Relaxed structures from a DFT study of Mg on Al's site at the inversion domain boundary of the type IDB* on (10-10) in AlN (P63mc)

They can include metastable forms and reference structures, such as a clean host or a free molecule. Learned potentials proposed many of the starting structures, and made any amorphous part.

A guest at one site (Al167MgN168, charge -1), relaxed in r2SCAN:
336
Lattice="9.3213 0 0 0 9.9579 0 0 0 37.7299" pbc="T T T"
N 6.214 3.043 0.856
N 3.119 3.053 0.85
N 9.309 3.053 0.85
Al 3.11 4.943 0.864
Al 6.214 4.943 0.87
Al 9.318 4.943 0.864
N 3.108 8.02 0.853
N 6.214 8.023 0.857
N 9.32 8.02 0.853
Al 0.008 9.929 0.851
Al 3.099 9.929 0.851
Al 6.214 9.924 0.87
N 1.553 0.597 1.622
Al 1.553 2.449 1.747
N 1.553 5.514 1.741
N 4.66 0.551 1.755
N 7.768 0.551 1.754
Al 4.659 2.451 1.763
Al 7.769 2.451 1.763
N 4.662 5.538 1.757
N 7.766 5.538 1.757
Al 1.553 7.422 1.769
Al 4.657 7.44 1.764
Al 7.771 7.44 1.764
N 4.669 3.053 3.548
N 7.758 3.053 3.548
N 1.553 3.038 3.554
Al 4.664 4.943 3.558
Al 7.764 4.943 3.558
Al 1.553 4.954 3.558
N 1.553 7.892 3.554
N 4.661 8.018 3.555
N 7.767 8.018 3.555
Mg 1.553 9.94 3.554
Al 4.657 9.929 3.572
Al 7.77 9.929 3.572
Al 6.214 2.44 4.441
Al 0.008 7.417 4.442
Al 3.099 7.417 4.442
Al 6.214 7.433 4.444
N 6.214 0.548 4.455
N 3.212 0.595 4.523
N 9.215 0.595 4.523
Al 3.118 2.444 4.453
Al 9.31 2.444 4.453
N 3.12 5.511 4.464
N 6.214 5.535 4.459
N 9.308 5.511 4.464
N 6.214 8.027 6.249
N 6.214 3.042 6.25
N 3.108 3.055 6.266
N 9.32 3.055 6.266
Al 3.109 4.936 6.257
Al 6.214 4.935 6.251
Al 9.319 4.936 6.257
N 3.11 8.024 6.252
N 9.318 8.024 6.252
Al 3.121 9.923 6.251
Al 6.214 9.92 6.253
Al 9.307 9.923 6.251
N 1.553 0.534 7.133
Al 4.659 2.449 7.113
Al 7.768 2.449 7.113
Al 1.553 2.454 7.11
N 1.553 5.526 7.126
N 4.664 5.521 7.129
N 7.763 5.521 7.129
Al 1.553 7.448 7.106
Al 4.66 7.443 7.11
Al 7.767 7.443 7.11
N 4.671 0.531 7.155
N 7.756 0.531 7.155
Al 1.553 0.636 8.997
Al 4.664 0.639 9.011
Al 7.763 0.639 9.011
N 1.553 2.557 9.006
N 4.662 2.561 9.009
N 7.766 2.561 9.009
Al 1.553 5.622 8.993
Al 4.661 5.619 8.997
Al 7.766 5.619 8.997
N 1.553 7.541 9.003
N 4.661 7.538 9.005
N 7.766 7.538 9.005
N 0 0.054 9.884
N 3.106 0.054 9.884
N 6.214 0.053 9.894
Al 0 3.144 9.855
Al 3.106 3.144 9.855
Al 6.214 3.145 9.859
N 0 5.035 9.876
N 3.106 5.035 9.876
N 6.214 5.035 9.88
Al -0.001 8.124 9.855
Al 3.107 8.124 9.855
Al 6.214 8.122 9.859
Al 0 0.656 11.666
Al 3.106 0.656 11.666
Al 6.214 0.656 11.671
N 0 2.554 11.67
N 3.107 2.554 11.67
N 6.214 2.554 11.673
Al 0 5.635 11.661
Al 3.106 5.635 11.661
Al 6.214 5.635 11.664
N 0 7.532 11.669
N 3.107 7.532 11.669
N 6.214 7.531 11.671
N 1.553 0.064 12.568
N 4.659 0.064 12.569
N 7.769 0.064 12.569
Al 1.553 3.142 12.553
Al 4.66 3.142 12.554
Al 7.768 3.142 12.554
N 1.553 5.043 12.564
N 4.66 5.043 12.565
N 7.768 5.043 12.565
Al 1.553 8.121 12.553
Al 4.66 8.121 12.554
Al 7.768 8.121 12.554
Al 1.553 5.634 14.349
Al 4.66 5.634 14.349
Al 7.768 5.634 14.349
Al 1.553 0.655 14.351
Al 4.66 0.655 14.352
Al 7.768 0.655 14.352
N 1.553 2.555 14.358
N 4.66 2.555 14.359
N 7.768 2.555 14.359
N 1.553 7.534 14.358
N 4.66 7.533 14.358
N 7.768 7.533 14.358
Al 0 3.145 15.246
Al 3.106 3.145 15.246
Al 6.214 3.145 15.246
Al 0 8.123 15.246
Al 3.106 8.123 15.246
Al 6.214 8.123 15.246
N 0 0.065 15.255
N 3.106 0.065 15.255
N 6.214 0.065 15.255
N 0 5.044 15.253
N 3.106 5.044 15.253
N 6.214 5.044 15.253
Al 0 0.655 17.041
Al 3.107 0.655 17.041
Al 6.214 0.655 17.041
N 0 2.555 17.046
N 3.107 2.555 17.046
N 6.214 2.555 17.046
Al 0 5.634 17.04
Al 3.107 5.634 17.04
Al 6.214 5.634 17.04
N 0 7.534 17.046
N 3.107 7.534 17.046
N 6.214 7.534 17.046
N 1.553 0.066 17.942
N 4.66 0.066 17.942
N 7.767 0.066 17.942
Al 1.553 3.145 17.937
Al 4.66 3.145 17.937
Al 7.767 3.145 17.937
N 1.553 5.045 17.941
N 4.66 5.045 17.941
N 7.767 5.045 17.941
Al 1.553 8.124 17.937
Al 4.66 8.124 17.937
Al 7.767 8.124 17.937
Al 1.553 0.654 19.732
Al 4.66 0.654 19.731
Al 7.767 0.654 19.731
N 1.553 2.554 19.734
N 4.66 2.554 19.734
N 7.767 2.554 19.734
Al 1.553 5.633 19.731
Al 4.66 5.633 19.731
Al 7.767 5.633 19.731
N 1.553 7.533 19.734
N 4.66 7.533 19.734
N 7.767 7.533 19.734
N 0 0.065 20.629
N 3.107 0.065 20.629
N 6.214 0.065 20.629
Al 0 3.144 20.627
Al 3.107 3.144 20.627
Al 6.214 3.144 20.627
N 0 5.044 20.629
N 3.107 5.044 20.629
N 6.214 5.044 20.629
Al 0 8.123 20.627
Al 3.107 8.123 20.627
Al 6.214 8.123 20.627
Al 0 0.651 22.423
Al 3.107 0.651 22.423
Al 6.214 0.651 22.423
N 0 2.553 22.422
N 3.107 2.553 22.422
N 6.214 2.553 22.422
Al 0 5.63 22.423
Al 3.107 5.63 22.423
Al 6.214 5.63 22.423
N 0 7.531 22.421
N 3.107 7.531 22.421
N 6.214 7.531 22.421
N 1.553 0.062 23.317
N 4.66 0.062 23.317
N 7.767 0.062 23.317
Al 1.553 3.144 23.313
Al 4.66 3.144 23.313
Al 7.767 3.144 23.313
N 1.553 5.041 23.317
N 4.66 5.041 23.317
N 7.767 5.041 23.317
Al 1.553 8.123 23.313
Al 4.66 8.123 23.313
Al 7.767 8.123 23.313
Al 1.553 0.653 25.119
Al 4.66 0.653 25.119
Al 7.767 0.653 25.119
N 1.553 2.543 25.106
N 4.66 2.543 25.106
N 7.767 2.543 25.106
Al 1.553 5.631 25.119
Al 4.66 5.631 25.12
Al 7.767 5.631 25.12
N 1.553 7.521 25.106
N 4.66 7.521 25.106
N 7.767 7.521 25.106
N 0 0.068 25.979
N 3.107 0.068 25.979
N 6.214 0.068 25.979
Al 0 3.127 25.977
Al 3.107 3.127 25.977
Al 6.214 3.127 25.977
N 0 5.047 25.98
N 3.107 5.047 25.98
N 6.214 5.047 25.98
Al 0 8.106 25.977
Al 3.107 8.106 25.977
Al 6.214 8.106 25.977
N 0 3.026 27.852
N 3.107 3.026 27.852
N 6.214 3.026 27.852
Al 0 4.947 27.864
Al 3.107 4.947 27.864
Al 6.214 4.947 27.864
N 0 8.005 27.852
N 3.107 8.005 27.852
N 6.214 8.005 27.852
Al 0 9.926 27.863
Al 3.107 9.926 27.863
Al 6.214 9.926 27.863
N 1.553 0.554 28.725
N 4.66 0.554 28.724
N 7.768 0.554 28.724
Al 1.553 2.444 28.723
Al 4.66 2.444 28.722
Al 7.768 2.444 28.722
N 1.553 5.533 28.726
N 4.66 5.533 28.726
N 7.768 5.533 28.726
Al 1.553 7.422 28.723
Al 4.66 7.422 28.722
Al 7.768 7.422 28.722
N 1.553 3.036 30.515
N 4.66 3.036 30.515
N 7.768 3.036 30.515
Al 1.553 4.933 30.53
Al 4.66 4.933 30.529
Al 7.768 4.933 30.529
N 1.553 8.015 30.515
N 4.66 8.015 30.514
N 7.768 8.015 30.514
Al 1.553 9.912 30.529
Al 4.66 9.912 30.527
Al 7.768 9.912 30.527
N 0 0.547 31.409
N 3.107 0.547 31.409
N 6.214 0.548 31.405
Al 0 2.448 31.419
Al 3.107 2.448 31.419
Al 6.214 2.448 31.417
N 0 5.526 31.412
N 3.107 5.526 31.412
N 6.214 5.526 31.41
Al 0 7.427 31.419
Al 3.107 7.427 31.419
Al 6.214 7.427 31.417
N 0 3.038 33.204
N 3.107 3.038 33.204
N 6.214 3.039 33.201
Al 0 4.937 33.217
Al 3.107 4.937 33.217
Al 6.214 4.937 33.215
N -0.001 8.017 33.204
N 3.107 8.017 33.204
N 6.214 8.016 33.201
Al -0.001 9.917 33.214
Al 3.107 9.917 33.214
Al 6.214 9.916 33.208
N 1.553 0.55 34.095
N 4.664 0.549 34.091
N 7.764 0.549 34.091
Al 1.553 2.449 34.113
Al 4.661 2.449 34.111
Al 7.766 2.449 34.111
N 1.553 5.528 34.101
N 4.661 5.528 34.099
N 7.767 5.528 34.099
Al 1.553 7.429 34.113
Al 4.661 7.428 34.11
Al 7.767 7.428 34.11
N 1.553 3.04 35.896
N 4.662 3.042 35.891
N 7.765 3.042 35.891
Al 1.553 4.94 35.908
Al 4.661 4.941 35.906
Al 7.767 4.941 35.906
N 1.553 8.021 35.893
N 4.663 8.018 35.891
N 7.764 8.018 35.891
Al 1.553 9.923 35.905
Al 4.666 9.918 35.897
Al 7.762 9.918 35.897
N 3.121 0.551 36.765
N 6.214 0.552 36.789
N 9.307 0.551 36.765
Al 3.11 2.448 36.803
Al 9.318 2.448 36.803
Al 6.214 2.452 36.803
N 3.108 5.534 36.787
N 6.214 5.531 36.793
N 9.319 5.534 36.787
Al -0.001 7.434 36.803
Al 3.107 7.434 36.803
Al 6.214 7.431 36.804

A guest at one site (Al167MgN168, charge -1), relaxed in r2SCAN:
336
Lattice="9.3213 0 0 0 9.9579 0 0 0 37.7299" pbc="T T T"
N -0.001 3.041 0.863
N 3.115 3.057 0.858
N 6.205 3.057 0.858
Al 3.11 4.947 0.867
Al 6.21 4.947 0.867
Al -0.001 4.956 0.866
N -0.001 7.896 0.864
N 3.107 8.022 0.865
N 6.213 8.022 0.865
Mg -0.001 9.944 0.862
Al 3.103 9.932 0.88
Al 6.217 9.932 0.88
N 1.659 0.599 1.832
N 4.66 0.552 1.764
N 7.661 0.599 1.832
Al 4.66 2.447 1.755
Al 1.564 2.45 1.768
Al 7.756 2.45 1.768
N 1.566 5.516 1.774
N 4.66 5.54 1.768
N 7.754 5.516 1.774
Al 1.545 7.424 1.756
Al 4.66 7.441 1.759
Al 7.775 7.424 1.756
N 4.66 3.042 3.561
N 1.553 3.054 3.577
N 7.767 3.054 3.577
Al 1.555 4.945 3.561
Al 4.66 4.944 3.555
Al 7.765 4.945 3.561
N 1.556 8.02 3.566
N 4.66 8.025 3.563
N 7.764 8.02 3.566
Al 1.567 9.932 3.556
Al 4.66 9.931 3.557
Al 7.753 9.932 3.556
Al -0.001 2.447 4.444
Al 3.105 2.444 4.447
Al 6.214 2.444 4.447
Al -0.001 7.435 4.441
Al 3.107 7.432 4.445
Al 6.213 7.432 4.445
N -0.001 0.55 4.467
N 3.117 0.551 4.489
N 6.203 0.551 4.489
N -0.001 5.537 4.463
N 3.11 5.533 4.466
N 6.21 5.533 4.466
Al -0.001 4.936 6.249
N -0.001 3.046 6.257
N 3.108 3.046 6.258
N 6.212 3.046 6.258
Al 3.107 4.935 6.253
Al 6.212 4.935 6.253
N -0.001 8.025 6.255
N 3.108 8.022 6.258
N 6.212 8.022 6.258
Al -0.001 9.915 6.251
Al 3.11 9.913 6.263
Al 6.21 9.913 6.263
N 1.552 0.536 7.134
N 4.66 0.535 7.144
N 7.768 0.536 7.134
Al 1.553 2.457 7.111
Al 4.66 2.456 7.115
Al 7.767 2.457 7.111
N 1.553 5.517 7.128
N 4.66 5.516 7.131
N 7.767 5.517 7.128
Al 1.552 7.437 7.11
Al 4.66 7.435 7.114
Al 7.768 7.437 7.11
Al 1.552 0.637 9.001
Al 4.66 0.638 9.007
Al 7.767 0.637 9.001
N 1.553 2.557 9.005
N 4.66 2.558 9.008
N 7.767 2.557 9.005
Al 1.553 5.616 8.997
Al 4.66 5.615 9
Al 7.767 5.616 8.997
N 1.553 7.535 9.003
N 4.66 7.534 9.006
N 7.767 7.535 9.003
N -0.001 0.052 9.88
N 3.105 0.052 9.881
N 6.215 0.052 9.881
Al -0.001 3.141 9.857
Al 3.106 3.142 9.858
Al 6.214 3.142 9.858
N -0.001 5.031 9.877
N 3.106 5.031 9.878
N 6.214 5.031 9.878
Al -0.001 8.12 9.856
Al 3.106 8.12 9.857
Al 6.214 8.12 9.857
Al -0.001 0.653 11.665
Al 3.106 0.653 11.666
Al 6.214 0.653 11.666
N -0.001 2.551 11.668
N 3.106 2.551 11.669
N 6.214 2.551 11.669
Al -0.001 5.632 11.663
Al 3.106 5.632 11.664
Al 6.214 5.632 11.664
N -0.001 7.529 11.667
N 3.106 7.529 11.668
N 6.214 7.529 11.668
N 1.552 0.061 12.564
N 4.66 0.062 12.564
N 7.768 0.061 12.564
Al 1.553 3.14 12.554
Al 4.66 3.14 12.554
Al 7.767 3.14 12.554
N 1.553 5.041 12.563
N 4.66 5.041 12.563
N 7.767 5.041 12.563
Al 1.553 8.118 12.554
Al 4.66 8.118 12.554
Al 7.767 8.118 12.554
Al 1.553 5.632 14.35
Al 4.66 5.632 14.35
Al 7.767 5.632 14.35
Al 1.553 0.653 14.351
Al 4.66 0.653 14.351
Al 7.767 0.653 14.351
N 1.553 2.552 14.356
N 4.66 2.552 14.356
N 7.767 2.552 14.356
N 1.553 7.531 14.356
N 4.66 7.531 14.355
N 7.767 7.531 14.356
Al -0.001 3.142 15.246
Al 3.106 3.142 15.246
Al 6.214 3.142 15.246
Al -0.001 8.121 15.246
Al 3.106 8.121 15.246
Al 6.214 8.121 15.246
N -0.001 0.063 15.252
N 3.106 0.063 15.251
N 6.214 0.063 15.251
N -0.001 5.042 15.251
N 3.106 5.042 15.251
N 6.214 5.042 15.251
Al -0.001 0.653 17.041
Al 3.106 0.653 17.041
Al 6.214 0.653 17.041
N -0.001 2.553 17.044
N 3.106 2.553 17.043
N 6.214 2.553 17.043
Al -0.001 5.632 17.04
Al 3.106 5.632 17.04
Al 6.214 5.632 17.04
N -0.001 7.532 17.043
N 3.106 7.532 17.043
N 6.214 7.532 17.043
N 1.553 0.063 17.939
N 4.66 0.063 17.939
N 7.767 0.063 17.939
Al 1.553 3.143 17.937
Al 4.66 3.143 17.937
Al 7.767 3.143 17.937
N 1.553 5.042 17.939
N 4.66 5.042 17.939
N 7.767 5.042 17.939
Al 1.553 8.121 17.937
Al 4.66 8.121 17.937
Al 7.767 8.121 17.937
Al 1.553 0.652 19.731
Al 4.66 0.652 19.731
Al 7.767 0.652 19.731
N 1.553 2.552 19.731
N 4.66 2.552 19.731
N 7.767 2.552 19.731
Al 1.553 5.631 19.731
Al 4.66 5.631 19.731
Al 7.767 5.631 19.731
N 1.553 7.531 19.731
N 4.66 7.531 19.731
N 7.767 7.531 19.731
N -0.001 0.063 20.626
N 3.106 0.063 20.626
N 6.214 0.063 20.626
Al -0.001 3.142 20.627
Al 3.106 3.142 20.627
Al 6.214 3.142 20.627
N -0.001 5.042 20.626
N 3.106 5.042 20.626
N 6.214 5.042 20.626
Al -0.001 8.121 20.627
Al 3.106 8.121 20.627
Al 6.214 8.121 20.627
Al -0.001 0.65 22.423
Al 3.106 0.65 22.423
Al 6.214 0.65 22.423
N -0.001 2.551 22.419
N 3.106 2.551 22.419
N 6.214 2.551 22.419
Al -0.001 5.628 22.423
Al 3.106 5.628 22.423
Al 6.214 5.628 22.423
N -0.001 7.53 22.418
N 3.106 7.53 22.419
N 6.214 7.53 22.419
N 1.553 0.061 23.314
N 4.66 0.061 23.314
N 7.767 0.061 23.314
Al 1.553 3.142 23.313
Al 4.66 3.142 23.313
Al 7.767 3.142 23.313
N 1.553 5.04 23.314
N 4.66 5.039 23.314
N 7.767 5.04 23.314
Al 1.553 8.121 23.313
Al 4.66 8.121 23.313
Al 7.767 8.121 23.313
Al 1.553 0.651 25.119
Al 4.66 0.651 25.119
Al 7.767 0.651 25.119
N 1.553 2.541 25.103
N 4.66 2.541 25.104
N 7.767 2.541 25.103
Al 1.553 5.63 25.12
Al 4.66 5.63 25.12
Al 7.767 5.63 25.12
N 1.553 7.52 25.103
N 4.66 7.52 25.103
N 7.767 7.52 25.103
N -0.001 0.066 25.976
N 3.106 0.066 25.975
N 6.214 0.066 25.975
Al -0.001 3.126 25.978
Al 3.106 3.126 25.978
Al 6.214 3.126 25.978
N -0.001 5.046 25.977
N 3.106 5.046 25.977
N 6.214 5.046 25.977
Al -0.001 8.104 25.978
Al 3.106 8.104 25.977
Al 6.214 8.104 25.977
N 3.106 3.026 27.85
N 6.214 3.026 27.85
N 3.106 8.004 27.849
N 6.214 8.004 27.849
N -0.001 3.026 27.851
Al -0.001 4.946 27.865
Al 3.106 4.946 27.864
Al 6.214 4.946 27.864
N -0.001 8.005 27.85
Al -0.001 9.925 27.864
Al 3.106 9.925 27.862
Al 6.214 9.925 27.862
N 1.553 0.554 28.721
N 4.66 0.554 28.718
N 7.767 0.554 28.721
Al 1.553 2.444 28.724
Al 4.66 2.444 28.722
Al 7.767 2.444 28.724
N 1.553 5.533 28.724
N 4.66 5.533 28.722
N 7.767 5.533 28.724
Al 1.553 7.423 28.723
Al 4.66 7.422 28.721
Al 7.767 7.423 28.723
N 1.553 3.038 30.514
N 4.66 3.039 30.511
N 7.767 3.038 30.514
Al 1.553 4.935 30.531
Al 4.66 4.935 30.529
Al 7.767 4.935 30.531
N 1.553 8.017 30.513
N 4.66 8.016 30.51
N 7.767 8.017 30.513
Al 1.553 9.914 30.529
Al 4.66 9.913 30.522
Al 7.767 9.914 30.529
N 3.11 0.55 31.401
N 6.21 0.55 31.401
N -0.001 0.55 31.404
Al -0.001 2.45 31.421
Al 3.108 2.451 31.419
Al 6.213 2.451 31.419
N -0.001 5.529 31.41
N 3.107 5.529 31.409
N 6.213 5.529 31.409
Al -0.001 7.431 31.421
Al 3.107 7.429 31.418
Al 6.213 7.429 31.418
N -0.001 3.042 33.205
N 3.109 3.044 33.201
N 6.211 3.044 33.201
Al -0.001 4.941 33.219
Al 3.107 4.942 33.216
Al 6.213 4.942 33.216
N -0.001 8.023 33.202
N 3.109 8.019 33.2
N 6.211 8.019 33.2
Al -0.001 9.924 33.215
Al 3.112 9.919 33.207
Al 6.208 9.919 33.207
N 1.567 0.553 34.074
N 4.66 0.554 34.098
N 7.753 0.553 34.074
Al 1.556 2.45 34.113
Al 7.764 2.45 34.113
Al 4.66 2.454 34.112
N 1.555 5.536 34.097
N 4.66 5.533 34.103
N 7.765 5.536 34.097
Al 1.553 7.436 34.112
Al 4.66 7.433 34.114
Al 7.767 7.436 34.112
N 4.66 3.046 35.896
N 1.565 3.056 35.89
N 7.755 3.056 35.89
Al 1.556 4.945 35.903
Al 4.66 4.946 35.91
Al 7.764 4.945 35.903
N 1.554 8.022 35.892
N 4.66 8.026 35.896
N 7.766 8.022 35.892
Al 1.545 9.932 35.89
Al 4.66 9.926 35.909
Al 7.775 9.932 35.89
N -0.001 0.6 36.661
N 3.106 0.555 36.794
N 6.214 0.555 36.794
Al -0.001 2.452 36.787
Al 3.105 2.454 36.803
Al 6.215 2.454 36.803
N -0.001 5.517 36.781
N 3.108 5.542 36.797
N 6.212 5.542 36.797
Al -0.001 7.426 36.81
Al 3.103 7.443 36.804
Al 6.217 7.443 36.804

A guest at one site (Al167MgN168, charge -1), relaxed in r2SCAN:
336
Lattice="9.3213 0 0 0 9.9579 0 0 0 37.7299" pbc="T T T"
N 0 3.04 0.862
N 3.107 3.04 0.862
N 6.214 3.04 0.862
Al 0 4.94 0.865
Al 3.107 4.94 0.865
Al 6.214 4.94 0.865
N 0 8.019 0.862
N 3.107 8.019 0.862
N 6.214 8.019 0.862
Al 0 9.919 0.865
Al 3.107 9.919 0.865
Al 6.214 9.919 0.865
N 1.553 0.551 1.757
N 4.661 0.551 1.757
N 7.768 0.551 1.757
Al 1.553 2.451 1.761
Al 4.661 2.451 1.761
Al 7.768 2.451 1.761
N 1.554 5.53 1.757
N 4.661 5.53 1.758
N 7.768 5.53 1.757
Al 1.554 7.43 1.761
Al 4.661 7.43 1.761
Al 7.768 7.43 1.761
N 1.553 3.042 3.55
N 4.661 3.042 3.55
N 7.768 3.042 3.55
Al 1.553 4.943 3.557
Al 4.661 4.943 3.557
Al 7.768 4.943 3.557
N 1.553 8.021 3.55
N 4.661 8.021 3.55
N 7.768 8.021 3.55
Al 1.553 9.922 3.557
Al 4.661 9.922 3.557
Al 7.768 9.922 3.557
N 0 0.553 4.445
N 3.107 0.553 4.444
N 6.215 0.553 4.444
Al 0 2.45 4.447
Al 3.107 2.45 4.447
Al 6.215 2.45 4.447
N 0 5.532 4.446
N 3.107 5.532 4.445
N 6.214 5.532 4.445
Al 0 7.429 4.448
Al 3.107 7.429 4.447
Al 6.214 7.429 4.447
N 0 3.052 6.235
N 3.106 3.052 6.234
N 6.215 3.052 6.234
N 0 8.031 6.236
N 3.107 8.031 6.235
N 6.215 8.031 6.235
Al 0 4.942 6.254
Al 3.107 4.942 6.253
Al 6.215 4.942 6.253
Al 0 9.921 6.253
Al 3.107 9.921 6.252
Al 6.215 9.921 6.252
N 1.554 0.548 7.106
N 4.661 0.549 7.102
N 7.768 0.548 7.106
Al 1.554 2.467 7.112
Al 4.661 2.468 7.109
Al 7.768 2.467 7.112
N 1.554 5.526 7.109
N 4.661 5.526 7.107
N 7.768 5.526 7.109
Al 1.554 7.446 7.113
Al 4.661 7.445 7.111
Al 7.768 7.446 7.113
Al 1.554 0.644 8.997
Al 4.661 0.645 8.991
Al 7.767 0.644 8.997
N 1.554 2.566 8.982
N 4.661 2.567 8.979
N 7.768 2.566 8.982
Al 1.553 5.624 9
Al 4.661 5.624 8.998
Al 7.768 5.624 9
N 1.553 7.544 8.983
N 4.661 7.543 8.981
N 7.768 7.544 8.983
N 3.111 0.058 9.847
N 6.211 0.058 9.847
N 0 0.057 9.85
Al 0 3.146 9.859
Al 3.108 3.147 9.856
Al 6.213 3.147 9.856
N 0 5.036 9.856
N 3.108 5.037 9.855
N 6.213 5.037 9.855
Al 0 8.126 9.86
Al 3.108 8.126 9.857
Al 6.213 8.126 9.857
N 0 2.549 11.645
N 3.11 2.553 11.643
N 6.211 2.553 11.643
N 0 7.53 11.648
N 3.109 7.528 11.644
N 6.212 7.528 11.644
Al 0 0.65 11.663
Al 3.113 0.655 11.655
Al 6.209 0.655 11.655
Al 0 5.633 11.667
Al 3.108 5.633 11.664
Al 6.214 5.633 11.664
N 1.567 0.061 12.517
N 4.661 0.06 12.541
N 7.754 0.061 12.517
N 1.555 5.036 12.54
N 4.661 5.038 12.546
N 7.766 5.036 12.54
Al 1.554 3.134 12.554
Al 4.661 3.137 12.556
Al 7.767 3.134 12.554
Al 1.556 8.121 12.555
Al 4.661 8.116 12.554
Al 7.765 8.121 12.555
Al 1.545 0.639 14.334
Al 7.776 0.639 14.334
N 1.555 2.548 14.335
N 4.661 2.545 14.34
N 7.766 2.548 14.335
Al 1.557 5.625 14.347
Al 7.765 5.625 14.347
N 1.566 7.515 14.333
N 4.661 7.525 14.339
N 7.756 7.515 14.333
Al 4.661 0.645 14.353
Al 4.661 5.625 14.353
N 0 0.012 15.104
N 3.107 0.058 15.237
N 6.214 0.058 15.237
Al 3.104 3.127 15.247
Al 6.218 3.127 15.247
N 3.109 5.029 15.24
N 6.213 5.029 15.24
N 0 5.053 15.224
Al 0 8.118 15.23
Al 3.105 8.116 15.246
Al 6.216 8.116 15.246
Al 0 3.144 15.253
Mg 0 0.626 17.035
N 3.108 2.547 17.038
N 6.213 2.547 17.038
N 0 2.674 17.037
Al 0 5.613 17.039
Al 3.111 5.623 17.039
Al 6.211 5.623 17.039
N 0 7.528 17.036
N 3.116 7.512 17.031
N 6.205 7.512 17.031
Al 3.104 0.638 17.053
Al 6.217 0.638 17.053
N 4.661 0.059 17.937
Al 1.545 3.144 17.93
Al 4.661 3.128 17.933
Al 7.776 3.144 17.93
N 4.661 5.029 17.941
N 1.566 5.053 17.947
N 7.755 5.052 17.947
Al 1.565 8.119 17.941
Al 4.661 8.122 17.929
Al 7.757 8.119 17.941
N 1.659 0.012 18.005
N 7.662 0.012 18.005
Al 1.568 0.638 19.728
Al 4.661 0.638 19.729
Al 7.753 0.638 19.728
N 1.557 2.548 19.739
N 4.661 2.543 19.737
N 7.764 2.548 19.739
Al 1.555 5.625 19.733
Al 4.661 5.626 19.727
Al 7.766 5.625 19.733
N 1.554 7.515 19.75
N 4.661 7.527 19.734
N 7.767 7.515 19.75
N 0 0.059 20.64
Al 0 3.13 20.619
Al 3.107 3.133 20.623
Al 6.214 3.133 20.623
N 0 5.031 20.636
N 3.111 5.034 20.638
N 6.21 5.034 20.638
Al 0 8.119 20.622
Al 3.106 8.122 20.625
Al 6.215 8.122 20.625
N 3.118 0.059 20.661
N 6.203 0.059 20.661
Al 0 0.648 22.419
Al 3.111 0.65 22.431
Al 6.21 0.65 22.431
N 0 2.55 22.432
N 3.108 2.552 22.435
N 6.213 2.552 22.435
Al 0 5.628 22.417
Al 3.108 5.628 22.42
Al 6.213 5.628 22.42
N 0 7.529 22.433
N 3.109 7.528 22.433
N 6.213 7.528 22.433
N 1.553 0.063 23.333
N 4.661 0.063 23.343
N 7.768 0.063 23.333
Al 1.553 3.144 23.309
Al 4.661 3.146 23.313
Al 7.768 3.144 23.309
N 1.553 5.042 23.327
N 4.661 5.042 23.33
N 7.768 5.042 23.327
Al 1.554 8.124 23.309
Al 4.661 8.125 23.313
Al 7.767 8.124 23.309
Al 1.553 0.658 25.119
Al 4.661 0.659 25.125
Al 7.768 0.658 25.119
N 1.553 2.548 25.119
N 4.661 2.549 25.122
N 7.768 2.548 25.119
Al 1.553 5.637 25.116
Al 4.661 5.638 25.118
Al 7.768 5.637 25.116
N 1.554 7.527 25.119
N 4.661 7.527 25.122
N 7.768 7.527 25.119
N 0 0.077 25.994
N 3.106 0.077 25.996
N 6.216 0.077 25.996
Al 0 3.135 25.976
Al 3.106 3.135 25.977
Al 6.215 3.135 25.977
N 0 5.056 25.991
N 3.106 5.056 25.992
N 6.215 5.056 25.992
Al 0 8.114 25.976
Al 3.107 8.114 25.977
Al 6.215 8.114 25.977
N 0 3.036 27.865
N 3.107 3.036 27.866
N 6.214 3.036 27.866
Al 0 4.956 27.862
Al 3.107 4.956 27.863
Al 6.214 4.956 27.863
N 0 8.015 27.866
N 3.107 8.015 27.867
N 6.214 8.015 27.867
Al 0 9.935 27.864
Al 3.107 9.935 27.865
Al 6.215 9.935 27.865
N 1.553 0.562 28.741
N 4.661 0.562 28.74
N 7.768 0.562 28.741
Al 1.553 2.452 28.721
Al 4.661 2.452 28.721
Al 7.768 2.452 28.721
N 1.553 5.541 28.739
N 4.661 5.541 28.739
N 7.768 5.541 28.739
Al 1.553 7.431 28.722
Al 4.661 7.431 28.722
Al 7.768 7.431 28.722
N 1.553 3.042 30.529
N 4.661 3.042 30.529
N 7.768 3.042 30.529
Al 1.553 4.939 30.528
Al 4.661 4.939 30.528
Al 7.768 4.939 30.528
N 1.553 8.021 30.529
N 4.661 8.021 30.529
N 7.768 8.021 30.529
Al 1.553 9.918 30.529
Al 4.661 9.918 30.529
Al 7.768 9.918 30.529
N 0 0.552 31.425
N 3.107 0.552 31.424
N 6.214 0.552 31.424
Al 0 2.453 31.418
Al 3.107 2.453 31.418
Al 6.214 2.453 31.418
N 0 5.531 31.424
N 3.107 5.531 31.424
N 6.214 5.531 31.424
Al 0 7.432 31.418
Al 3.107 7.432 31.418
Al 6.214 7.432 31.418
N 0 3.041 33.217
N 3.107 3.04 33.216
N 6.214 3.04 33.216
Al 0 4.94 33.214
Al 3.107 4.94 33.214
Al 6.214 4.94 33.214
N 0 8.019 33.217
N 3.107 8.019 33.217
N 6.214 8.019 33.217
Al 0 9.919 33.214
Al 3.107 9.919 33.214
Al 6.214 9.919 33.214
N 1.554 0.551 34.112
N 4.661 0.551 34.112
N 7.768 0.551 34.112
Al 1.554 2.451 34.11
Al 4.661 2.451 34.11
Al 7.768 2.451 34.11
N 1.554 5.53 34.112
N 4.661 5.53 34.112
N 7.768 5.53 34.112
Al 1.554 7.43 34.11
Al 4.661 7.43 34.11
Al 7.768 7.43 34.11
N 1.554 3.04 35.904
N 4.661 3.04 35.904
N 7.768 3.04 35.904
Al 1.554 4.94 35.904
Al 4.661 4.94 35.904
Al 7.768 4.94 35.904
N 1.554 8.019 35.904
N 4.661 8.019 35.904
N 7.768 8.019 35.904
Al 1.554 9.919 35.904
Al 4.661 9.919 35.904
Al 7.768 9.919 35.904
N 0 0.55 36.799
N 3.107 0.55 36.8
N 6.214 0.55 36.8
Al 0 2.45 36.8
Al 3.107 2.45 36.801
Al 6.214 2.45 36.801
N 0 5.529 36.8
N 3.107 5.529 36.8
N 6.214 5.529 36.8
Al 0 7.429 36.801
Al 3.107 7.429 36.801
Al 6.214 7.429 36.801
